Relaxed structures from a DFT study of an O vacancy holding one H in amorphous InGaZnO4 of low density (5.24 g/cm³)

They can include metastable forms and reference structures, such as a clean host or a free molecule. Learned potentials proposed many of the starting structures, and made any amorphous part.

A periodic cell (Ga24HIn24O95Zn24, charge +1), relaxed in r2SCAN:
168
Lattice="13.4327 0 0 0 13.4327 0 0 0 13.4327" pbc="T T T"
O 2.99 0.288 0.108
O 3.788 6.246 0.113
O 1.683 2.811 0.338
Zn 7.125 12.811 0.463
Ga 3.382 2.042 0.608
Zn 7.345 3.835 0.588
In 5.779 6.961 0.687
O 13.105 5.086 0.943
O 9.945 8.383 0.921
In 1.487 9.922 0.859
In 9.634 6.355 0.974
O 12.806 9.526 1.038
Ga 8.505 9.45 1.208
O 3.255 10.691 1.516
In 4.175 12.65 1.46
Ga 0.964 3.945 1.589
In 13.043 7.23 1.613
O 7.218 8.198 1.589
O 8.261 5.187 1.785
Zn 2.988 6.584 1.865
O 4.184 1.406 2.114
O 6.933 2.896 2.236
O 1.541 7.859 2.185
O 6.46 13.259 2.194
O 2.205 4.893 2.537
O 11.203 6.134 2.497
Zn 11.681 4.228 2.564
O 4.75 7.354 2.607
O 8.474 10.649 2.556
O 13.218 3.081 2.736
Ga 5.886 1.565 2.77
Ga 12.539 10.09 2.795
O 5.601 10.376 2.832
Ga 6.092 8.624 2.988
O 0.87 10.605 3.071
O 10.171 3.319 3.229
Ga 3.814 10.537 3.275
In 8.149 4.044 3.517
O 12.429 8.301 3.456
O 3.483 12.382 3.528
O 11.285 11.102 3.579
In 6.965 11.776 3.569
Zn 1.437 8.802 3.867
O 0.072 0.143 4.025
Ga 10.955 7.278 3.981
O 9.3 8.034 3.964
Zn 1.481 12.227 4.07
Ga 0.06 1.964 4.197
Zn 1.841 4.465 4.329
In 9.591 10.118 4.335
O 3.386 9.252 4.495
O 5.838 1.24 4.565
Zn 11.907 12.648 4.601
Ga 10.311 2.237 4.688
O 1.634 2.634 4.828
O 7.088 5.283 4.754
O 6.381 8.292 4.755
O 10.359 0.397 4.978
Zn 7.876 7.028 4.973
Zn 4.377 13.289 5.035
O 8.519 2.636 5.131
In 4.502 7.492 5.118
O 8.402 11.652 5.123
O 12.063 2.557 5.325
O 5.696 11.883 5.305
O 4.183 5.497 5.497
O 11.354 6.787 5.707
O 1.029 8.739 5.695
Ga 7.023 1.854 5.824
O 1.125 5.531 5.764
O 2.079 11.692 5.858
In 13.322 7.156 6.115
O 10.29 9.609 6.248
Zn 5.989 4.913 6.276
O 12.35 11.835 6.376
Ga 7.113 12.018 6.414
Zn 2.02 1.835 6.519
Ga 9.566 0.246 6.615
O 3.701 0.721 6.588
In 2.673 9.8 6.595
O 7.705 0.375 6.757
O 8.414 6.892 6.785
O 6.015 2.979 6.895
Zn 10.069 7.797 6.939
In 2.79 5.193 6.982
O 3.782 8.036 7.063
Ga 11.037 10.928 7.226
O 0.512 0.935 7.303
In 0.702 12.228 7.292
In 12.332 2.242 7.38
O 10.135 1.842 7.469
O 3.032 3.239 7.493
Ga 4.51 2.163 7.575
O 10.027 12.374 7.851
O 7.228 11.219 7.998
O 5.846 5.752 8.134
O 3.916 10.98 8.146
O 12.963 7.528 8.189
O 1.168 10.125 8.2
Zn 3.591 12.958 8.21
O 12.883 3.924 8.523
In 7.502 7.082 8.584
Zn 5.671 10.396 8.716
O 2.229 6.014 8.756
O 11.523 9.999 8.77
Ga 13.198 9.202 8.923
Ga 9.19 2.183 9.019
In 4.219 7.334 9.015
O 9.481 7.991 8.958
O 4.435 1.085 9.054
O 1.803 12.624 9.054
In 0.065 5.807 9.193
Zn 8.367 12.15 9.165
Zn 6.623 4.301 9.32
O 6.073 8.463 9.288
O 12.165 1.535 9.427
O 7.509 2.589 9.54
Zn 10.961 13.361 9.595
Zn 0.387 0.429 9.71
In 2.547 10.654 9.821
O 9.091 0.431 9.899
Ga 10.123 9.454 9.889
O 12.49 12.365 10.026
Ga 11.931 3.347 10.084
O 8.178 5.639 10.124
O 10.109 3.245 10.201
O 11.714 5.472 10.318
O 5.098 3.911 10.375
O 3.533 8.906 10.408
O 9.19 10.929 10.441
Zn 2.493 5.039 10.483
In 10.001 6.6 10.61
O 6.036 11.065 10.593
O 0.184 9.451 10.709
In 4.333 2.072 10.857
O 2.421 3.188 10.917
O 3.905 6.355 10.916
Zn 5.701 9.282 11.118
O 0.824 6.008 11.174
O 10.58 8.467 11.342
O 3.328 12.026 11.271
In 7.692 1.252 11.355
O 5.738 0.574 11.487
O 1.022 0.778 11.534
Zn 8.863 4.19 11.453
In 12.748 11.187 11.64
Ga 5.149 12.251 11.647
O 12.87 3.353 11.718
Zn 0.588 7.866 11.797
Ga 1.076 2.56 11.98
Ga 3.55 7.775 12.148
In 4.787 4.828 12.207
Ga 9.312 11.429 12.209
Ga 2.016 12.862 12.285
In 12.435 5.347 12.357
O 8.081 2.86 12.544
O 10.138 5.501 12.55
O 5.248 8.362 12.649
O 8.447 12.983 12.606
O 11.001 10.986 12.713
O 4.505 2.856 12.895
O 2.038 8.494 12.861
O 0.932 11.506 12.868
O 12.52 7.352 13.019
O 6.551 5.372 13.093
Zn 11.316 8.994 13.104
H 8.338 10.311 13.188
O 5.494 11.958 13.425

A periodic cell (Ga24HIn24O95Zn24, charge +1), relaxed in HSE06:
168
Lattice="13.4327 0 0 0 13.4327 0 0 0 13.4327" pbc="T T T"
O 3.763 6.243 0.081
O 2.957 0.271 0.159
O 1.696 2.81 0.339
Zn 7.129 12.806 0.477
Ga 3.385 2.023 0.612
Zn 7.354 3.826 0.584
In 5.76 6.968 0.661
O 13.096 5.071 0.921
O 9.925 8.349 0.924
In 1.497 9.903 0.865
In 9.659 6.33 0.974
O 12.818 9.523 1.023
Ga 8.496 9.422 1.215
O 3.247 10.688 1.535
In 4.161 12.641 1.475
Ga 0.945 3.931 1.575
In 13.051 7.209 1.609
O 7.199 8.189 1.58
O 8.304 5.154 1.774
Zn 2.988 6.569 1.857
O 4.218 1.387 2.099
O 6.936 2.888 2.237
O 1.531 7.848 2.177
O 6.497 13.242 2.22
Zn 11.659 4.197 2.54
O 2.163 4.897 2.527
O 11.215 6.115 2.501
O 4.743 7.343 2.538
O 8.483 10.624 2.555
O 13.203 3.062 2.714
Ga 5.911 1.545 2.769
Ga 12.543 10.074 2.773
O 5.599 10.353 2.846
Ga 6.057 8.59 2.97
O 0.869 10.587 3.066
O 10.156 3.279 3.2
Ga 3.82 10.532 3.288
O 12.434 8.287 3.43
In 8.153 4.027 3.505
O 3.487 12.374 3.533
O 11.291 11.075 3.57
In 6.978 11.736 3.563
Zn 1.439 8.799 3.865
O 0.053 0.127 3.981
Ga 10.974 7.267 3.978
O 9.327 8.028 3.98
Zn 1.473 12.221 4.048
Ga 0.04 1.942 4.176
Zn 1.762 4.465 4.307
In 9.604 10.105 4.33
O 3.389 9.252 4.511
O 5.846 1.26 4.564
Zn 11.899 12.631 4.59
Ga 10.31 2.221 4.668
O 6.372 8.268 4.731
O 1.617 2.628 4.769
O 7.14 5.257 4.769
O 10.364 0.391 4.99
Zn 7.882 7.022 4.971
Zn 4.41 13.294 5.024
O 8.533 2.631 5.128
O 8.405 11.62 5.108
In 4.515 7.565 5.23
O 12.051 2.56 5.304
O 5.724 11.891 5.292
O 4.222 5.58 5.576
O 11.374 6.798 5.708
O 1.046 8.708 5.7
Ga 7.038 1.857 5.819
O 1.125 5.54 5.761
O 2.045 11.681 5.851
In 13.326 7.156 6.14
O 10.295 9.621 6.247
Zn 6.018 4.923 6.293
O 12.349 11.829 6.38
Ga 7.139 12.021 6.399
Zn 2.04 1.841 6.453
Ga 9.584 0.263 6.63
O 3.71 0.726 6.571
In 2.627 9.821 6.615
O 7.726 0.375 6.738
O 8.393 6.939 6.796
O 6.024 2.975 6.885
Zn 10.064 7.809 6.932
In 2.778 5.188 6.971
O 0.488 0.954 7.147
O 3.792 8.125 7.126
Ga 11.037 10.929 7.231
In 0.692 12.281 7.262
In 12.344 2.257 7.358
O 3.039 3.242 7.435
O 10.151 1.848 7.486
Ga 4.513 2.172 7.546
O 10.039 12.382 7.856
O 7.221 11.247 7.993
O 3.911 11.026 8.148
O 5.874 5.777 8.161
O 12.984 7.541 8.201
O 1.171 10.137 8.243
Zn 3.573 12.998 8.21
O 12.87 3.936 8.508
In 7.515 7.097 8.602
O 2.208 6.004 8.732
Zn 5.671 10.421 8.717
O 11.517 10.003 8.775
O 4.416 1.127 9.041
Ga 9.199 2.187 9.029
In 4.236 7.353 9.032
O 9.49 7.988 8.969
Ga 13.194 9.216 8.951
O 1.765 12.658 9.024
In 0.051 5.813 9.192
Zn 8.387 12.141 9.164
O 6.083 8.476 9.29
O 12.207 1.524 9.394
Zn 6.651 4.336 9.375
O 7.533 2.607 9.559
Zn 10.963 13.378 9.609
Zn 0.365 0.387 9.794
In 2.58 10.687 9.803
O 9.088 0.439 9.902
Ga 10.127 9.45 9.901
Ga 11.96 3.329 10.07
O 8.2 5.648 10.135
O 12.453 12.374 10.136
O 10.146 3.221 10.207
O 11.712 5.479 10.316
O 5.113 3.932 10.404
O 3.527 8.927 10.401
Zn 2.482 5.058 10.467
O 9.187 10.919 10.454
In 10.007 6.6 10.613
O 6.003 11.08 10.602
O 0.098 9.436 10.746
In 4.342 2.099 10.84
O 2.43 3.204 10.915
O 3.897 6.366 10.9
Zn 5.698 9.29 11.113
O 0.809 6.015 11.159
O 3.307 12.058 11.265
In 7.692 1.253 11.353
O 10.543 8.457 11.357
O 5.739 0.591 11.451
Zn 8.929 4.163 11.473
O 1.038 0.788 11.574
Ga 5.134 12.28 11.646
O 12.893 3.358 11.698
In 12.732 11.167 11.707
Zn 0.575 7.866 11.813
Ga 1.098 2.573 11.983
Ga 3.543 7.778 12.138
In 4.758 4.824 12.224
Ga 9.303 11.419 12.219
In 12.438 5.342 12.343
Ga 2.005 12.857 12.321
O 8.1 2.842 12.544
O 10.157 5.491 12.551
O 5.238 8.36 12.635
O 8.435 12.972 12.6
O 10.978 10.966 12.742
O 4.478 2.844 12.883
O 2.038 8.504 12.85
O 0.933 11.496 12.891
O 12.511 7.332 13.034
O 6.51 5.353 13.122
Zn 11.295 8.967 13.117
H 8.318 10.291 13.192
O 5.472 12.012 13.426

A periodic cell (Ga24HIn24O95Zn24, net moment 1 μB), relaxed in r2SCAN:
168
Lattice="13.4327 0 0 0 13.4327 0 0 0 13.4327" pbc="T T T"
O 2.958 0.309 0.124
O 3.559 6.158 0.065
O 1.708 2.832 0.329
Zn 7.159 12.685 0.461
Ga 3.404 2.05 0.614
Zn 7.395 3.809 0.568
In 1.468 9.944 0.838
O 13.113 5.1 0.906
In 9.863 6.125 0.881
O 10 8.188 0.98
O 12.784 9.553 1.026
In 4.182 12.657 1.43
O 3.223 10.73 1.49
Ga 0.964 3.961 1.569
In 13.059 7.248 1.59
O 7.164 7.977 1.617
O 8.401 5.097 1.73
Zn 3.014 6.544 1.857
O 4.251 1.38 2.085
O 1.526 7.894 2.145
Ga 8.713 8.814 2.081
O 6.975 2.844 2.206
O 6.493 13.144 2.209
Zn 11.711 4.18 2.631
O 2.167 4.898 2.555
O 11.276 6.079 2.561
O 8.532 10.517 2.649
Ga 5.961 1.481 2.742
O 13.237 3.053 2.705
O 5.548 10.247 2.712
Ga 5.818 8.404 2.772
Ga 12.556 10.123 2.779
O 4.354 7.355 2.952
O 0.878 10.636 3.052
O 10.182 3.261 3.204
Ga 3.803 10.556 3.243
O 12.404 8.339 3.431
In 8.168 4.019 3.484
In 6.911 11.572 3.549
O 3.498 12.406 3.501
O 11.342 11.18 3.575
O 9.313 8.128 3.821
Zn 1.483 8.822 3.835
O 0.102 0.176 4.003
Ga 10.97 7.297 3.957
Zn 1.502 12.249 4.044
Ga 0.084 1.989 4.201
Zn 1.829 4.518 4.348
In 9.678 10.304 4.442
O 5.85 1.234 4.548
O 6.332 8.293 4.57
O 3.34 9.399 4.552
Zn 11.963 12.703 4.629
Ga 10.313 2.216 4.683
O 1.643 2.683 4.83
O 7.163 5.257 4.759
O 10.377 0.389 5.007
Zn 7.751 7.074 4.95
Zn 4.38 13.298 5.014
O 8.526 2.624 5.112
In 4.432 7.545 5.103
O 8.367 11.747 5.114
O 12.061 2.586 5.302
O 5.664 11.844 5.278
O 4.22 5.516 5.544
O 11.323 6.86 5.698
O 0.998 8.795 5.655
Ga 7.018 1.875 5.802
O 1.128 5.577 5.793
O 2.063 11.779 5.851
In 13.319 7.208 6.101
Zn 6.009 4.942 6.267
O 10.318 9.654 6.277
O 12.342 11.863 6.393
Ga 7.068 12.08 6.393
Zn 2.035 1.87 6.513
Ga 9.54 0.261 6.628
O 3.724 0.759 6.568
In 2.648 9.877 6.579
O 8.358 7.068 6.729
O 7.678 0.414 6.777
O 6.027 3.004 6.876
In 2.82 5.216 6.989
Zn 10.067 7.838 6.961
O 3.735 8.086 7.051
O 0.49 0.979 7.206
Ga 11.054 10.971 7.289
In 0.695 12.297 7.283
In 12.313 2.261 7.364
O 10.108 1.87 7.452
O 3.036 3.26 7.505
Ga 4.524 2.198 7.558
O 10.007 12.395 7.861
O 7.21 11.254 7.962
O 5.884 5.774 8.124
O 3.893 11.062 8.104
O 13.011 7.549 8.178
O 1.139 10.195 8.177
Zn 3.591 13.025 8.207
O 12.923 3.934 8.485
In 7.486 7.142 8.572
Zn 5.643 10.439 8.662
O 2.282 6.033 8.768
O 11.525 9.99 8.786
O 9.502 7.986 8.938
Ga 13.212 9.224 8.922
Ga 9.153 2.215 9.004
In 4.18 7.42 9.019
O 1.783 12.709 9.042
O 4.45 1.142 9.05
In 0.138 5.814 9.163
O 6.048 8.519 9.244
Zn 8.342 12.142 9.177
O 12.158 1.551 9.407
Zn 6.581 4.368 9.367
O 7.51 2.676 9.61
Zn 10.926 13.381 9.637
Zn 0.347 0.443 9.754
In 2.519 10.738 9.794
O 9.063 0.468 9.868
Ga 10.113 9.453 9.907
Ga 11.948 3.385 10.045
O 12.461 12.384 10.035
O 10.123 3.307 10.115
O 8.173 5.694 10.127
O 11.777 5.502 10.254
O 3.535 9.025 10.329
O 5.057 4.029 10.444
O 9.22 10.951 10.411
Zn 2.602 5.074 10.506
O 5.988 11.15 10.532
In 10.036 6.578 10.581
O 0.195 9.486 10.699
In 4.374 2.15 10.856
O 2.442 3.212 10.911
O 3.956 6.449 10.926
Zn 5.457 9.406 11.05
O 0.881 6.048 11.151
O 10.582 8.437 11.337
O 3.301 12.097 11.256
In 7.732 1.21 11.413
Zn 8.808 4.156 11.367
O 5.739 0.637 11.473
O 0.99 0.804 11.558
Ga 5.128 12.33 11.611
O 12.902 3.374 11.671
In 12.692 11.188 11.651
Zn 0.632 7.908 11.783
Ga 1.102 2.586 11.971
In 12.53 5.372 12.297
Ga 3.577 7.658 12.345
Ga 9.169 11.254 12.266
Ga 1.986 12.887 12.299
In 4.766 4.888 12.351
O 10.258 5.383 12.448
O 8.18 2.828 12.555
O 5.276 8.393 12.619
O 8.451 12.957 12.586
O 10.954 10.942 12.684
O 2.086 8.59 12.806
O 4.539 2.877 12.927
O 0.896 11.531 12.859
O 6.661 5.312 12.96
In 7.01 7.332 13.018
O 12.535 7.378 12.996
Zn 11.245 9.004 13.127
H 8.258 10.256 13.075
O 5.468 11.985 13.377

A periodic cell (Ga24HIn24O95Zn24, net moment 1 μB), relaxed in HSE06:
168
Lattice="13.4327 0 0 0 13.4327 0 0 0 13.4327" pbc="T T T"
O 3.553 6.123 0.089
O 2.905 0.29 0.182
O 1.717 2.836 0.331
Zn 7.164 12.674 0.461
Ga 3.4 2.027 0.616
Zn 7.416 3.805 0.568
In 1.481 9.932 0.839
O 13.118 5.095 0.886
In 9.879 6.12 0.88
O 9.981 8.169 0.983
O 12.8 9.559 1
In 4.164 12.647 1.438
O 3.224 10.719 1.508
Ga 0.949 3.951 1.563
In 13.072 7.233 1.58
O 7.152 7.964 1.645
O 8.441 5.079 1.728
Zn 3.018 6.522 1.894
O 4.286 1.361 2.063
O 1.52 7.883 2.144
Ga 8.707 8.791 2.094
O 6.984 2.841 2.208
O 6.536 13.133 2.22
Zn 11.687 4.155 2.615
O 2.125 4.896 2.567
O 11.286 6.063 2.557
Ga 5.989 1.464 2.729
O 13.218 3.037 2.682
Ga 12.555 10.115 2.746
O 5.551 10.235 2.737
O 8.532 10.491 2.655
Ga 5.813 8.393 2.801
O 4.344 7.359 2.987
O 0.872 10.627 3.037
O 10.167 3.226 3.185
Ga 3.812 10.553 3.258
O 12.402 8.331 3.387
In 8.173 4.009 3.476
In 6.925 11.559 3.546
O 3.501 12.401 3.499
O 11.342 11.154 3.561
O 9.333 8.118 3.822
Zn 1.475 8.832 3.831
Ga 10.989 7.289 3.946
O 0.081 0.161 3.966
Zn 1.495 12.245 4.024
Ga 0.06 1.967 4.176
Zn 1.765 4.508 4.351
In 9.687 10.291 4.434
O 5.867 1.241 4.532
O 6.327 8.279 4.591
O 3.332 9.405 4.565
Zn 11.951 12.685 4.614
Ga 10.308 2.202 4.67
O 1.618 2.666 4.783
O 7.204 5.243 4.764
O 10.375 0.383 5.011
Zn 7.755 7.066 4.966
Zn 4.411 13.309 4.994
O 8.536 2.624 5.112
In 4.433 7.574 5.135
O 8.37 11.711 5.105
O 12.05 2.583 5.287
O 5.689 11.857 5.264
O 4.254 5.565 5.597
O 11.344 6.876 5.69
O 0.994 8.778 5.655
Ga 7.031 1.869 5.791
O 1.135 5.588 5.806
O 2.033 11.762 5.838
In 13.324 7.205 6.125
Zn 6.041 4.94 6.279
O 10.32 9.661 6.269
O 12.34 11.86 6.392
Ga 7.088 12.074 6.383
O 3.724 0.771 6.538
Zn 2.037 1.879 6.468
Ga 9.558 0.272 6.637
In 2.616 9.88 6.581
O 8.349 7.092 6.748
O 7.699 0.408 6.753
O 6.03 2.988 6.853
In 2.827 5.234 6.988
Zn 10.059 7.848 6.958
O 0.47 0.99 7.113
O 3.721 8.118 7.071
In 12.324 2.277 7.348
Ga 11.057 10.968 7.285
In 0.688 12.328 7.254
O 3.035 3.274 7.447
O 10.126 1.873 7.461
Ga 4.516 2.213 7.521
O 10.022 12.398 7.859
O 7.199 11.281 7.966
O 5.936 5.756 8.136
O 3.9 11.097 8.081
O 13.037 7.559 8.188
O 1.14 10.211 8.204
Zn 3.589 13.058 8.18
O 12.913 3.951 8.473
In 7.484 7.142 8.587
Zn 5.645 10.444 8.671
O 2.277 6.034 8.761
O 11.519 9.988 8.781
O 9.499 7.987 8.947
Ga 13.212 9.238 8.941
O 4.426 1.186 9.025
Ga 9.169 2.216 9.009
In 4.144 7.46 9.04
O 1.767 12.738 9.002
In 0.128 5.822 9.167
O 6.032 8.508 9.247
Zn 8.371 12.139 9.165
O 12.191 1.552 9.381
Zn 6.612 4.382 9.407
O 7.534 2.676 9.613
Zn 10.941 13.399 9.649
Zn 0.344 0.423 9.797
In 2.556 10.797 9.753
O 9.074 0.476 9.869
Ga 10.115 9.449 9.912
Ga 11.972 3.377 10.035
O 10.156 3.29 10.116
O 8.197 5.7 10.149
O 12.452 12.393 10.109
O 11.773 5.511 10.254
O 3.515 9.073 10.295
O 9.216 10.942 10.414
O 5.078 4.044 10.476
Zn 2.59 5.095 10.509
O 5.944 11.14 10.548
In 10.041 6.584 10.58
O 0.111 9.464 10.73
In 4.38 2.171 10.831
O 2.451 3.227 10.91
O 3.935 6.47 10.94
O 0.865 6.054 11.141
Zn 5.42 9.394 11.06
O 3.285 12.142 11.245
O 10.547 8.431 11.346
O 5.744 0.648 11.419
In 7.733 1.216 11.402
Zn 8.882 4.14 11.386
O 1.006 0.818 11.578
Ga 5.117 12.354 11.602
O 12.922 3.383 11.656
In 12.686 11.175 11.694
Zn 0.623 7.911 11.796
Ga 1.119 2.599 11.973
In 12.53 5.37 12.288
Ga 9.168 11.265 12.263
Ga 1.975 12.888 12.322
In 4.755 4.866 12.373
Ga 3.576 7.623 12.399
O 8.185 2.822 12.545
O 10.274 5.383 12.455
O 5.264 8.377 12.632
O 8.442 12.966 12.573
O 10.942 10.934 12.694
O 2.091 8.576 12.813
O 4.509 2.852 12.908
O 0.904 11.518 12.863
O 6.614 5.317 13.025
O 12.524 7.363 13.008
In 6.987 7.319 13.055
Zn 11.225 8.989 13.133
H 8.239 10.281 13.081
O 5.447 12.042 13.374

A periodic cell (Ga24HIn24O95Zn24, charge -1), relaxed in r2SCAN:
168
Lattice="13.4327 0 0 0 13.4327 0 0 0 13.4327" pbc="T T T"
O 2.976 0.285 0.134
O 5.486 11.969 0.053
O 3.835 6.221 0.151
O 1.69 2.814 0.352
Zn 7.162 12.734 0.517
Ga 3.39 2.038 0.614
Zn 7.334 3.888 0.595
In 5.744 7.107 0.573
In 1.492 9.913 0.848
Ga 8.5 9.683 0.949
O 13.069 5.057 0.951
In 9.527 6.505 1.025
O 9.959 8.481 0.953
O 12.838 9.509 1.081
O 7.272 8.275 1.44
O 3.236 10.701 1.529
In 4.169 12.658 1.491
Ga 0.942 3.934 1.602
In 13.044 7.216 1.643
O 8.317 5.157 1.804
Zn 3.019 6.585 1.847
O 4.198 1.403 2.123
O 6.923 2.909 2.241
O 1.557 7.845 2.191
O 6.5 13.255 2.242
Zn 11.641 4.228 2.518
O 2.172 4.903 2.544
O 11.196 6.142 2.499
O 4.792 7.443 2.611
O 8.382 10.532 2.625
O 13.183 3.061 2.734
Ga 5.906 1.555 2.778
Ga 12.538 10.071 2.826
O 5.601 10.395 2.841
Ga 6.236 8.673 2.917
O 0.862 10.603 3.111
O 10.172 3.287 3.245
Ga 3.824 10.522 3.273
In 8.153 4.032 3.528
O 12.447 8.28 3.502
O 3.481 12.376 3.548
O 11.26 11.072 3.591
In 6.975 11.764 3.627
Zn 1.451 8.797 3.87
O 0.046 0.127 4.032
Ga 10.975 7.24 4.014
O 9.314 7.961 3.99
Zn 1.476 12.217 4.094
Ga 0.029 1.952 4.201
Zn 1.825 4.459 4.337
In 9.557 10.056 4.327
O 3.382 9.267 4.508
O 5.821 1.249 4.577
Zn 11.877 12.625 4.607
Ga 10.296 2.212 4.712
O 6.449 8.312 4.7
O 1.613 2.62 4.806
O 7.098 5.266 4.775
O 10.328 0.373 5.003
Zn 7.888 7.008 5.009
In 4.549 7.506 5.002
O 8.507 2.623 5.146
Zn 4.373 13.282 5.057
O 8.394 11.593 5.21
O 5.692 11.883 5.348
O 12.044 2.533 5.351
O 4.207 5.514 5.451
O 11.366 6.751 5.745
O 1.036 8.739 5.698
Ga 7.011 1.838 5.844
O 1.13 5.544 5.758
O 2.083 11.695 5.88
In 13.327 7.167 6.132
O 10.322 9.572 6.233
Zn 5.987 4.914 6.291
O 12.312 11.86 6.395
Zn 2.005 1.859 6.516
Ga 7.091 11.982 6.49
O 3.682 0.728 6.599
In 2.681 9.787 6.614
Ga 9.54 0.205 6.65
O 7.682 0.359 6.769
O 8.424 6.878 6.822
O 6.008 2.972 6.907
In 2.824 5.277 6.958
Zn 10.081 7.785 6.989
O 3.775 7.978 6.995
Ga 11.009 10.912 7.23
O 0.502 0.943 7.292
In 0.682 12.23 7.295
In 12.3 2.217 7.413
O 3.036 3.29 7.42
O 10.111 1.809 7.499
Ga 4.483 2.185 7.575
O 9.973 12.323 7.88
O 5.852 5.726 8.137
O 1.105 10.157 8.145
O 7.125 11.256 8.11
O 12.958 7.537 8.204
O 3.893 10.978 8.191
Zn 3.583 12.956 8.227
O 12.831 3.922 8.534
In 7.506 7.078 8.623
O 2.19 5.994 8.751
O 11.505 10.007 8.777
Ga 13.176 9.217 8.937
Zn 5.604 10.354 8.911
In 4.227 7.334 8.98
O 9.478 8.013 8.989
O 4.369 1.124 9.06
Ga 9.166 2.14 9.063
O 1.782 12.64 9.065
In 0.02 5.803 9.21
Zn 6.642 4.288 9.348
O 6.046 8.427 9.278
Zn 8.337 12.072 9.295
O 12.151 1.526 9.459
O 7.484 2.547 9.571
Zn 0.369 0.432 9.74
Zn 10.931 13.319 9.668
In 2.445 10.664 9.824
O 9.082 0.403 9.929
Ga 10.126 9.468 9.952
O 12.496 12.365 10.035
Ga 11.902 3.352 10.113
O 8.203 5.582 10.089
O 3.272 8.824 10.221
O 10.089 3.189 10.258
O 11.653 5.461 10.346
O 5.122 3.919 10.42
Zn 2.49 5.097 10.51
O 9.236 10.93 10.571
In 9.939 6.666 10.699
O 0.277 9.524 10.688
O 6.118 10.913 10.736
In 4.379 2.067 10.886
O 3.928 6.388 10.915
O 2.451 3.236 10.951
O 0.796 6.029 11.17
O 10.879 8.454 11.257
Zn 6.592 9.062 11.264
O 3.343 11.978 11.284
O 5.73 0.489 11.448
In 7.697 1.194 11.429
H 7.993 8.308 11.45
O 1.068 0.799 11.536
Zn 8.848 4.192 11.47
O 12.879 3.371 11.731
In 12.718 11.187 11.662
Ga 5.18 12.133 11.687
Zn 0.617 7.897 11.789
Ga 3.59 7.992 11.926
Ga 1.094 2.588 11.98
In 4.787 4.855 12.24
Ga 2.04 12.855 12.283
In 12.397 5.38 12.367
O 5.234 8.498 12.536
Ga 9.181 11.221 12.457
O 8.046 2.867 12.559
O 10.094 5.573 12.604
O 8.449 12.961 12.635
O 2.091 8.522 12.836
O 11.023 10.972 12.752
O 4.532 2.846 12.917
O 0.933 11.52 12.871
O 12.585 7.364 13.048
O 6.567 5.434 13.1
Zn 11.336 9 13.121
